Relaxed structures: Fd-3m YPt2(100) on Fm-3m Ni(100)

1 cell of YPt2(100) on 5 of Ni(100), with [01-1] along [01-3]; the film is strained by +1.6% and +1.6% in the plane and −1.5% along its normal. The learned potential PET-MAD placed the film on the substrate, for up to three pairs of terminations. DFT then relaxed up to 6 Å on each side of the interface, with the rest of the substrate held and the rest of the film rigid, and the same atoms of each slab alone.

The interface (35 Ni, 14 Pt and 7 Y atoms), relaxed in r2SCAN+rVV10:
56
Lattice="2.4529 4.9059 0 -4.9059 2.4529 0 0 0 38.4" pbc="T T F"
Ni 0 0 7.08
Ni -2.453 2.453 7.08
Ni 0 2.453 7.08
Ni -2.453 4.906 7.08
Ni 0 4.906 7.08
Ni -1.226 1.226 8.814
Ni -3.679 3.679 8.814
Ni -1.226 3.679 8.814
Ni 1.227 3.679 8.814
Ni -1.226 6.132 8.814
Ni 0 0 10.549
Ni -2.453 2.453 10.549
Ni 0 2.453 10.549
Ni -2.453 4.906 10.549
Ni 0 4.906 10.549
Ni -1.226 1.226 12.283
Ni -3.679 3.679 12.283
Ni -1.226 3.679 12.283
Ni 1.227 3.679 12.283
Ni -1.226 6.132 12.283
Ni -0.002 0.001 14.014
Ni -2.457 2.452 14.02
Ni 0 2.453 14.025
Ni -2.45 4.906 14.02
Ni 0.002 4.904 14.014
Ni -1.232 1.225 15.741
Ni 1.231 3.679 15.742
Ni -3.675 3.651 15.762
Ni -1.232 3.706 15.762
Ni -1.227 6.131 15.771
Ni -0.001 2.452 17.365
Ni -2.437 2.462 17.496
Ni -2.471 4.895 17.496
Ni -0.024 4.962 17.486
Ni -2.431 7.3 17.485
Pt -0.822 1.285 19.397
Pt 0.818 3.619 19.398
Y -1.23 6.136 19.939
Pt -1.137 3.177 21.238
Pt -3.764 4.172 21.229
Y 1.222 4.909 22.072
Pt -1.911 4.955 23.025
Pt -2.99 2.438 23.054
Y 0.008 2.453 23.948
Pt -0.003 5.517 24.902
Pt -2.456 6.744 24.902
Y -2.456 3.678 25.841
Pt -0.574 1.232 26.776
Pt 0.634 3.674 26.794
Y -1.278 6.153 27.643
Pt -1.448 3.164 28.468
Pt -3.901 4.416 28.91
Y 1.169 4.937 29.452
Pt -3.064 2.341 30.469
Pt -1.722 4.955 30.473
Y -0.419 2.656 31.315

The strained slab of Fd-3m YPt2(100) alone (14 Pt and 7 Y atoms), relaxed in r2SCAN+rVV10:
21
Lattice="2.4529 4.9059 0 -4.9059 2.4529 0 0 0 25.6" pbc="T T F"
Pt -0.655 1.136 6.913
Pt 0.625 3.738 6.859
Y -1.264 6.084 7.519
Pt -3.663 4.318 8.612
Pt -1.183 3.056 8.657
Y 1.204 4.882 9.486
Pt -3.154 2.312 10.296
Pt -1.926 4.743 10.576
Y -0.007 2.423 11.406
Pt -0.004 5.523 12.307
Pt -2.457 6.75 12.307
Y -2.457 3.683 13.246
Pt -0.575 1.238 14.18
Pt 0.633 3.68 14.199
Y -1.279 6.159 15.048
Pt -1.449 3.17 15.873
Pt -3.902 4.421 16.315
Y 1.168 4.943 16.857
Pt -3.064 2.347 17.874
Pt -1.723 4.96 17.877
Y -0.42 2.662 18.72

The interface (35 Ni, 14 Pt and 7 Y atoms), relaxed in r2SCAN+rVV10:
56
Lattice="2.4529 4.9059 0 -4.9059 2.4529 0 0 0 38.4" pbc="T T F"
Ni 0 0 7.332
Ni -2.453 2.453 7.332
Ni 0 2.453 7.332
Ni -2.453 4.906 7.332
Ni 0 4.906 7.332
Ni -1.226 1.226 9.067
Ni -3.679 3.679 9.067
Ni -1.226 3.679 9.067
Ni 1.227 3.679 9.067
Ni -1.226 6.132 9.067
Ni 0 0 10.801
Ni -2.453 2.453 10.801
Ni 0 2.453 10.801
Ni -2.453 4.906 10.801
Ni 0 4.906 10.801
Ni -1.226 1.226 12.536
Ni -3.679 3.679 12.536
Ni -1.226 3.679 12.536
Ni 1.227 3.679 12.536
Ni -1.226 6.132 12.536
Ni 0 0.004 14.268
Ni -2.453 2.448 14.267
Ni -0.007 2.455 14.274
Ni -2.453 4.906 14.267
Ni 0.007 4.902 14.274
Ni -1.226 1.226 16.05
Ni -3.694 3.702 15.979
Ni -1.238 3.664 15.999
Ni 1.237 3.692 15.999
Ni -1.211 6.108 15.978
Ni -2.486 2.504 17.675
Ni -2.417 7.305 17.671
Ni 0.068 2.501 17.757
Ni -2.453 4.905 17.756
Ni -0.069 4.855 17.751
Y -1.228 1.211 19.55
Pt -3.146 3.747 19.904
Pt -1.767 6.063 19.905
Y -0.03 3.673 20.967
Pt 0.023 0.538 21.949
Pt -2.477 1.923 21.941
Y -2.469 4.915 22.792
Pt 0.546 4.874 23.72
Pt -0.614 2.39 23.809
Y -3.684 2.458 24.699
Pt 1.221 3.071 25.639
Pt -1.232 4.297 25.639
Y -1.229 1.237 26.555
Pt -3.065 3.703 27.503
Pt -1.843 6.138 27.486
Y 0.001 3.691 28.465
Pt -0.019 0.621 29.304
Pt -2.44 1.837 29.299
Y -2.448 4.931 30.493
Pt -0.567 2.557 31.05
Pt 0.571 4.842 31.074

The strained slab of Fd-3m YPt2(100) alone (14 Pt and 7 Y atoms), relaxed in r2SCAN+rVV10:
21
Lattice="2.4529 4.9059 0 -4.9059 2.4529 0 0 0 25.6" pbc="T T F"
Y -0.887 1.066 6.908
Pt -3.084 3.797 7.713
Pt -1.943 6.088 7.707
Y 0.025 3.675 8.749
Pt -2.273 1.751 9.301
Pt 0.177 0.526 9.685
Y -2.438 4.9 10.53
Pt -0.644 2.464 11.402
Pt 0.593 4.939 11.412
Y -3.683 2.456 12.352
Pt 1.222 3.069 13.292
Pt -1.23 4.296 13.292
Y -1.228 1.235 14.209
Pt -1.842 6.137 15.14
Pt -3.064 3.701 15.157
Y 0.002 3.69 16.118
Pt -0.018 0.619 16.958
Pt -2.439 1.836 16.953
Y -2.447 4.93 18.147
Pt -0.566 2.555 18.704
Pt 0.572 4.841 18.727

The interface (35 Ni, 14 Pt and 7 Y atoms), relaxed in r2SCAN+rVV10:
56
Lattice="2.4529 4.9059 0 -4.9059 2.4529 0 0 0 38.4" pbc="T T F"
Ni 0 0 7.094
Ni -2.453 2.453 7.094
Ni 0 2.453 7.094
Ni -2.453 4.906 7.094
Ni 0 4.906 7.094
Ni -1.226 1.226 8.829
Ni -3.679 3.679 8.829
Ni -1.226 3.679 8.829
Ni 1.227 3.679 8.829
Ni -1.226 6.132 8.829
Ni 0 0 10.563
Ni -2.453 2.453 10.563
Ni 0 2.453 10.563
Ni -2.453 4.906 10.563
Ni 0 4.906 10.563
Ni -1.226 1.226 12.298
Ni -3.679 3.679 12.298
Ni -1.226 3.679 12.298
Ni 1.227 3.679 12.298
Ni -1.226 6.132 12.298
Ni 0.002 2.444 14.031
Ni -2.452 2.458 14.033
Ni -2.451 4.903 14.04
Ni 0.004 4.909 14.037
Ni -2.452 7.352 14.031
Ni -1.221 1.234 15.779
Ni -3.7 3.663 15.78
Ni -1.208 3.667 15.762
Ni 1.224 3.669 15.764
Ni -1.213 6.142 15.776
Ni -2.42 4.896 17.383
Ni -2.418 2.405 17.516
Ni -0.044 2.52 17.547
Ni 0.02 4.903 17.478
Ni 2.417 4.876 17.488
Pt -3.599 3.723 19.235
Y -1.486 5.763 19.734
Pt -0.996 0.863 20.493
Pt 0.238 3.269 20.611
Y -2.541 3.216 21.656
Pt -0.317 5.181 22.46
Pt -2.807 6.44 22.466
Y -0.178 2.042 23.38
Pt -3.381 2.12 24.333
Pt -2.154 4.572 24.333
Y 0.912 4.572 25.273
Pt -1.541 2.733 26.212
Pt -3.994 3.959 26.212
Y -1.598 5.684 27.134
Pt -0.974 0.807 28.016
Pt 0.262 3.277 28.174
Y -2.856 3.169 28.873
Pt -0.342 5.27 29.949
Pt -2.694 6.448 29.955
Y -0.357 2.036 30.815
Pt -2.401 4.092 31.294

The strained slab of Fd-3m YPt2(100) alone (14 Pt and 7 Y atoms), relaxed in r2SCAN+rVV10:
21
Lattice="2.4529 4.9059 0 -4.9059 2.4529 0 0 0 25.6" pbc="T T F"
Pt -3.529 3.709 6.777
Y -1.419 5.714 7.26
Pt -0.942 0.952 8.113
Pt 0.226 3.293 8.114
Y -2.571 3.224 9.18
Pt -2.718 6.367 9.893
Pt -0.238 5.129 10.017
Y -0.182 2.043 10.957
Pt -3.37 2.101 11.86
Pt -2.143 4.554 11.86
Y 0.923 4.554 12.8
Pt -1.53 2.714 13.739
Pt -3.983 3.941 13.739
Y -1.587 5.665 14.66
Pt -0.963 0.788 15.542
Pt 0.273 3.258 15.7
Y -2.845 3.151 16.399
Pt -0.331 5.251 17.476
Pt -2.683 6.429 17.481
Y -0.346 2.017 18.342
Pt -2.39 4.074 18.82
